Relaxed structures from a DFT study of Ge on C's site in SiC (P63mc); 4H polytype, hexagonal (h) C site

They can include metastable forms, forms that only their symmetry keeps from distorting, and reference structures, such as a clean host or a free molecule. Many lattices were held, and may come from another functional.

A supercell with the defect (35 C, 1 Ge and 36 Si atoms, charge +1, net moment 1 μB), relaxed in r2SCAN:
72
Lattice="9.228 0 0 4.614 7.9917 0 0 0 10.0714" pbc="T T T"
Si 4.615 2.663 0.009
Si 3.077 5.325 0.009
Si 6.151 5.326 0.009
Si 9.229 5.327 0
Si 7.691 7.99 0
Si 10.766 7.99 0
C 1.577 2.685 1.807
C 7.652 2.684 1.807
C 4.615 7.945 1.807
C 6.154 -0.001 1.892
C 4.614 2.664 1.889
C 3.078 5.326 1.889
C 6.151 5.325 1.889
C 9.229 5.324 1.892
C 7.689 7.991 1.892
Si 9.229 1.774 2.197
Si 3.077 1.779 2.5
Si 6.153 1.779 2.5
Si 4.615 4.438 2.512
Si 7.687 4.436 2.5
Si 10.771 4.436 2.5
Si 6.148 7.1 2.5
Si 9.229 7.102 2.518
Si 12.309 7.1 2.5
C 3.115 1.771 4.403
C 6.115 1.771 4.403
Ge 9.229 1.774 4.374
C 4.615 4.438 4.411
C 7.675 4.473 4.403
C 10.783 4.473 4.403
C 6.174 7.071 4.403
C 9.229 7.102 4.41
C 12.282 7.071 4.403
Si 4.615 2.668 5.042
Si 3.081 5.323 5.042
Si 6.148 5.324 5.042
Si 9.229 5.334 5.04
Si 7.697 7.986 5.04
Si 10.759 7.986 5.04
Si 1.771 2.796 5.161
Si 7.459 2.797 5.161
Si 4.614 7.722 5.162
C 4.614 2.664 6.924
C 3.078 5.326 6.923
C 6.152 5.325 6.924
C 9.229 5.329 6.919
C 7.693 7.989 6.919
C 10.764 7.989 6.919
C 1.573 2.682 6.992
C 7.656 2.682 6.992
C 4.614 7.951 6.992
Si 1.553 0.878 7.562
Si 4.614 0.886 7.559
Si 7.676 0.878 7.562
Si 3.106 3.567 7.593
Si 6.124 3.567 7.593
Si 9.229 3.567 7.562
Si 4.614 6.18 7.593
Si 7.691 6.214 7.559
Si 10.766 6.214 7.559
C 1.543 0.884 9.439
C 7.686 0.884 9.439
C 3.101 3.564 9.45
C 6.128 3.564 9.45
C 9.228 3.555 9.439
C 4.615 6.186 9.45
C 4.615 0.888 9.451
C 7.689 6.213 9.451
C 10.768 6.213 9.451
Si 1.563 2.677 10.018
Si 7.666 2.676 10.018
Si 4.615 7.962 10.018

A supercell with the defect (127 C, 1 Ge and 128 Si atoms, charge +1, net moment 1 μB), relaxed in r2SCAN:
256
Lattice="12.304 0 0 6.152 10.6556 0 0 0 20.1428" pbc="T T T"
C 1.574 2.685 1.804
C 10.726 2.69 1.8
C 6.154 10.606 1.799
C 3.072 0 1.888
C 6.153 0 1.886
C 9.233 0.002 1.888
C 4.615 2.666 1.879
C 7.686 2.667 1.878
C 3.078 5.327 1.878
C 6.15 5.326 1.88
C 9.22 5.329 1.876
C 12.302 5.326 1.889
C 4.615 7.985 1.877
C 7.687 7.984 1.875
C 10.764 7.991 1.886
C 13.843 7.992 1.886
Si 12.299 1.771 2.198
Si 3.077 1.78 2.494
Si 6.152 1.777 2.505
Si 9.226 1.785 2.495
Si 4.615 4.441 2.509
Si 7.687 4.442 2.509
Si 10.755 4.445 2.5
Si 13.847 4.44 2.496
Si 6.152 7.099 2.509
Si 9.226 7.103 2.509
Si 12.305 7.107 2.515
Si 15.381 7.104 2.507
Si 7.688 9.755 2.5
Si 10.768 9.768 2.515
Si 13.845 9.77 2.515
Si 16.925 9.759 2.497
C 3.115 1.775 4.406
C 6.154 1.774 4.406
C 9.19 1.787 4.407
Ge 12.288 1.761 4.383
C 4.617 4.443 4.411
C 7.687 4.447 4.411
C 10.729 4.516 4.407
C 13.864 4.486 4.407
C 6.156 7.096 4.411
C 9.235 7.108 4.407
C 12.31 7.115 4.411
C 15.379 7.108 4.407
C 7.733 9.696 4.407
C 16.904 9.718 4.407
C 10.775 9.771 4.411
C 13.851 9.775 4.412
Si 9.236 0.001 5.042
Si 4.651 2.676 5.048
Si 7.662 2.68 5.046
Si 6.153 5.329 5.042
Si 12.298 5.349 5.043
Si 3.103 5.36 5.046
Si 9.204 5.368 5.042
Si 4.609 7.958 5.043
Si 7.71 7.952 5.042
Si 10.769 7.995 5.037
Si 13.844 8 5.038
Si 9.237 10.641 5.043
Si 12.31 10.653 5.039
Si 1.784 2.818 5.173
Si 10.547 2.841 5.16
Si 6.185 10.378 5.156
C 6.155 0.002 6.924
C 9.232 0.002 6.925
C 4.616 2.666 6.933
C 7.686 2.668 6.933
C 3.079 5.329 6.933
C 6.15 5.326 6.931
C 9.221 5.332 6.933
C 12.304 5.332 6.927
C 4.616 7.984 6.932
C 7.69 7.983 6.933
C 10.766 7.993 6.924
C 13.845 7.994 6.924
C 9.23 10.654 6.926
C 1.566 2.682 6.997
C 10.731 2.692 7
C 6.157 10.608 7.001
Si 1.548 0.874 7.581
Si 4.618 0.885 7.564
Si 7.69 0.888 7.562
Si 10.76 0.883 7.574
Si 3.106 3.57 7.612
Si 6.152 3.554 7.572
Si 9.198 3.571 7.612
Si 12.298 3.57 7.583
Si 4.616 6.215 7.572
Si 7.687 6.214 7.573
Si 10.761 6.22 7.564
Si 13.842 6.221 7.564
Si 6.153 8.843 7.612
Si 9.228 8.873 7.564
Si 12.304 8.88 7.559
Si 15.381 8.878 7.563
C 12.302 8.878 9.449
C 1.538 0.885 9.463
C 4.612 0.887 9.453
C 7.689 0.888 9.452
C 10.764 0.887 9.459
C 3.084 3.556 9.481
C 6.149 3.55 9.459
C 9.213 3.558 9.483
C 12.302 3.553 9.464
C 4.612 6.213 9.459
C 7.686 6.213 9.46
C 10.762 6.214 9.454
C 13.841 6.214 9.453
C 6.15 8.861 9.483
C 9.224 8.877 9.454
C 15.38 8.878 9.452
Si 1.538 2.664 10.088
Si 4.619 2.66 10.091
Si 7.683 2.661 10.091
Si 10.762 2.665 10.086
Si 6.15 5.326 10.086
Si 9.224 5.333 10.092
Si 12.302 5.331 10.083
Si 15.38 5.333 10.091
Si 7.692 7.985 10.092
Si 10.766 7.992 10.078
Si 13.841 7.993 10.077
Si 16.913 7.986 10.092
Si 6.151 10.65 10.086
Si 9.229 10.652 10.083
Si 12.304 10.654 10.077
Si 15.378 10.654 10.081
C 9.227 -0.001 11.962
C 1.538 2.664 11.966
C 4.615 2.661 11.969
C 7.687 2.662 11.969
C 10.765 2.664 11.966
C 6.151 5.327 11.966
C 9.228 5.331 11.97
C 12.303 5.329 11.964
C 15.379 5.33 11.969
C 7.692 7.99 11.97
C 10.766 7.992 11.961
C 13.841 7.992 11.96
C 16.914 7.989 11.97
C 6.152 10.654 11.965
C 9.229 10.654 11.963
C 12.304 10.654 11.96
Si 3.077 1.775 12.595
Si 6.152 1.773 12.597
Si 9.227 1.775 12.594
Si 12.304 1.776 12.594
Si 4.614 4.44 12.596
Si 7.69 4.44 12.596
Si 10.767 4.441 12.595
Si 13.841 4.441 12.595
Si 6.152 7.104 12.596
Si 9.231 7.106 12.598
Si 12.304 7.106 12.593
Si 15.377 7.106 12.597
Si 7.692 9.767 12.594
Si 10.768 9.767 12.593
Si 13.842 9.768 12.592
Si 16.917 9.768 12.594
C 3.078 1.776 14.483
C 6.153 1.774 14.483
C 9.229 1.776 14.482
C 12.305 1.777 14.482
C 4.615 4.441 14.484
C 7.691 4.441 14.485
C 10.768 4.442 14.483
C 13.843 4.442 14.483
C 6.153 7.105 14.485
C 9.232 7.107 14.484
C 12.306 7.107 14.483
C 15.379 7.106 14.484
C 7.693 9.769 14.482
C 10.769 9.768 14.483
C 13.842 9.768 14.483
C 16.918 9.769 14.482
Si 0 0 15.1
Si 3.078 -0.001 15.103
Si 6.153 -0.001 15.107
Si 9.227 -0.001 15.103
Si 1.539 2.664 15.1
Si 4.616 2.662 15.102
Si 7.689 2.662 15.102
Si 10.766 2.665 15.1
Si 6.152 5.328 15.105
Si 9.229 5.331 15.102
Si 12.304 5.331 15.103
Si 15.379 5.33 15.102
Si 7.693 7.992 15.102
Si 10.768 7.993 15.107
Si 13.841 7.993 15.107
Si 16.916 7.991 15.102
C 1.54 2.665 16.984
C 4.616 2.661 16.986
C 7.686 2.661 16.985
C 10.763 2.665 16.984
C 6.151 5.327 16.99
C 9.228 5.332 16.985
C 12.303 5.331 16.987
C 15.379 5.331 16.986
C 7.693 7.989 16.985
C 10.767 7.992 16.994
C 13.841 7.992 16.994
C 16.914 7.989 16.985
C 6.152 10.652 16.984
C 9.231 10.653 16.987
C 12.304 10.654 16.994
C 15.377 10.654 16.987
Si 1.54 0.885 17.604
Si 4.613 0.886 17.619
Si 7.689 0.886 17.619
Si 10.762 0.885 17.604
Si 3.082 3.555 17.601
Si 6.15 3.55 17.615
Si 9.218 3.556 17.601
Si 12.302 3.555 17.604
Si 4.612 6.214 17.615
Si 7.688 6.214 17.615
Si 10.764 6.215 17.618
Si 13.84 6.216 17.619
Si 6.151 8.868 17.601
Si 9.227 8.878 17.618
Si 12.303 8.879 17.623
Si 15.378 8.878 17.618
C 1.538 0.883 19.494
C 4.612 0.885 19.516
C 7.688 0.886 19.515
C 10.762 0.885 19.495
C 6.148 3.55 19.51
C 3.09 3.559 19.486
C 9.207 3.56 19.483
C 12.301 3.554 19.494
C 4.611 6.212 19.509
C 7.686 6.212 19.509
C 10.762 6.214 19.515
C 13.839 6.214 19.516
C 6.149 8.855 19.483
C 9.225 8.877 19.515
C 12.301 8.877 19.519
C 15.378 8.877 19.515
Si 9.229 0 20.132
Si 1.559 2.676 20.074
Si 4.615 2.664 20.126
Si 7.685 2.665 20.126
Si 10.739 2.678 20.074
Si 3.078 5.328 20.127
Si 6.15 5.326 20.13
Si 9.221 5.328 20.126
Si 12.302 5.326 20.131
Si 4.613 7.985 20.126
Si 7.687 7.985 20.126
Si 10.764 7.99 20.137
Si 13.841 7.991 20.137
Si 6.151 10.623 20.075
Si 9.225 10.654 20.131
Si 12.303 10.654 20.136

A supercell with the defect (35 C, 1 Ge and 36 Si atoms, charge +1, net moment 1 μB), relaxed in HSE06 with r2SCAN's correction to the forces for the k-mesh:
72
Lattice="9.2062 0 0 4.6031 7.9728 0 0 0 10.0483" pbc="T T T"
Si 4.6 2.656 0.01
Si 6.133 5.313 0.01
Si 9.203 5.314 0.001
Si 12.272 5.313 0.01
Si 7.669 7.97 0.001
Si 10.737 7.97 0.001
C 1.576 2.681 1.799
C 7.634 2.68 1.802
C 4.604 7.928 1.802
C 3.068 0 1.888
C 6.139 0 1.889
C 4.604 2.658 1.886
C 3.07 5.315 1.886
C 6.137 5.314 1.886
C 9.206 5.313 1.888
Si 9.213 1.776 2.183
Si 3.071 1.779 2.493
Si 6.142 1.779 2.495
Si 4.606 4.431 2.506
Si 7.671 4.428 2.495
Si 10.747 4.428 2.493
Si 6.136 7.087 2.495
Si 9.209 7.089 2.513
Si 12.283 7.088 2.495
C 3.109 1.773 4.392
C 6.107 1.773 4.393
Ge 9.206 1.774 4.359
C 4.608 4.435 4.4
C 7.662 4.469 4.393
C 10.759 4.467 4.392
C 6.165 7.062 4.393
C 9.212 7.093 4.4
C 12.259 7.063 4.393
Si 4.605 2.665 5.029
Si 3.075 5.316 5.029
Si 6.135 5.315 5.029
Si 9.207 5.326 5.029
Si 7.68 7.971 5.029
Si 10.736 7.972 5.029
Si 1.775 2.798 5.152
Si 7.44 2.797 5.155
Si 4.606 7.704 5.155
C 4.603 2.658 6.906
C 3.069 5.314 6.906
C 6.137 5.314 6.907
C 9.206 5.318 6.904
C 7.675 7.971 6.904
C 10.738 7.971 6.904
C 1.567 2.676 6.975
C 7.637 2.677 6.98
C 4.603 7.932 6.98
Si 1.546 0.874 7.545
Si 4.601 0.883 7.542
Si 7.655 0.875 7.545
Si 9.203 3.557 7.545
Si 7.67 6.199 7.542
Si 10.738 6.199 7.542
Si 3.096 3.558 7.575
Si 6.104 3.558 7.577
Si 4.6 6.163 7.577
C 1.533 0.878 9.417
C 4.597 0.883 9.429
C 7.661 0.878 9.418
C 9.2 3.543 9.417
C 3.088 3.553 9.427
C 6.106 3.553 9.429
C 4.597 6.166 9.429
C 7.664 6.195 9.429
C 10.736 6.195 9.429
Si 1.557 2.67 9.992
Si 7.644 2.67 9.993
Si 4.6 7.942 9.993

A supercell with the defect (35 C, 1 Ge and 36 Si atoms, charge +1, net moment 1 μB), relaxed in PBEsol with r2SCAN's correction to the forces for the k-mesh:
72
Lattice="9.2371 0 0 4.6185 7.9995 0 0 0 10.0796" pbc="T T T"
Si 4.615 2.665 0.01
Si 6.154 5.331 0.011
Si 9.233 5.331 0.001
Si 12.313 5.33 0.01
Si 7.694 7.997 0.001
Si 10.772 7.997 0.001
C 1.581 2.69 1.807
C 7.657 2.689 1.808
C 4.619 7.951 1.808
C 3.077 0 1.894
C 6.159 0 1.894
C 4.618 2.667 1.891
C 3.08 5.332 1.892
C 6.158 5.332 1.893
C 9.237 5.33 1.894
Si 9.24 1.78 2.188
Si 3.081 1.784 2.503
Si 6.161 1.784 2.503
Si 4.621 4.446 2.514
Si 7.697 4.442 2.503
Si 10.783 4.443 2.503
Si 6.156 7.112 2.503
Si 9.239 7.112 2.52
Si 12.322 7.111 2.502
C 3.127 1.779 4.404
C 6.124 1.778 4.405
Ge 9.244 1.786 4.376
C 4.626 4.451 4.413
C 7.69 4.482 4.406
C 10.799 4.487 4.405
C 6.185 7.09 4.405
C 9.242 7.115 4.413
C 12.297 7.087 4.404
Si 3.088 0.001 5.044
Si 6.152 0 5.044
Si 4.622 2.675 5.044
Si 3.087 5.334 5.045
Si 6.157 5.334 5.045
Si 9.241 5.343 5.044
Si 1.781 2.805 5.165
Si 7.459 2.803 5.17
Si 4.617 7.727 5.171
C 4.619 2.667 6.927
C 3.08 5.333 6.927
C 6.158 5.333 6.927
C 9.238 5.335 6.925
C 7.7 7.998 6.925
C 10.774 7.998 6.925
C 1.575 2.686 7
C 7.664 2.685 7.003
C 4.618 7.961 7.003
Si 1.552 0.879 7.568
Si 4.616 0.886 7.566
Si 7.681 0.878 7.569
Si 3.108 3.57 7.599
Si 6.125 3.571 7.6
Si 9.236 3.568 7.567
Si 4.616 6.184 7.6
Si 7.696 6.22 7.566
Si 10.774 6.22 7.566
C 1.537 0.881 9.447
C 7.686 0.88 9.448
C 9.23 3.555 9.447
C 4.612 0.886 9.459
C 3.099 3.566 9.457
C 6.125 3.565 9.458
C 4.612 6.186 9.458
C 7.689 6.215 9.459
C 10.771 6.215 9.459
Si 1.561 2.679 10.023
Si 7.669 2.679 10.024
Si 4.615 7.968 10.024
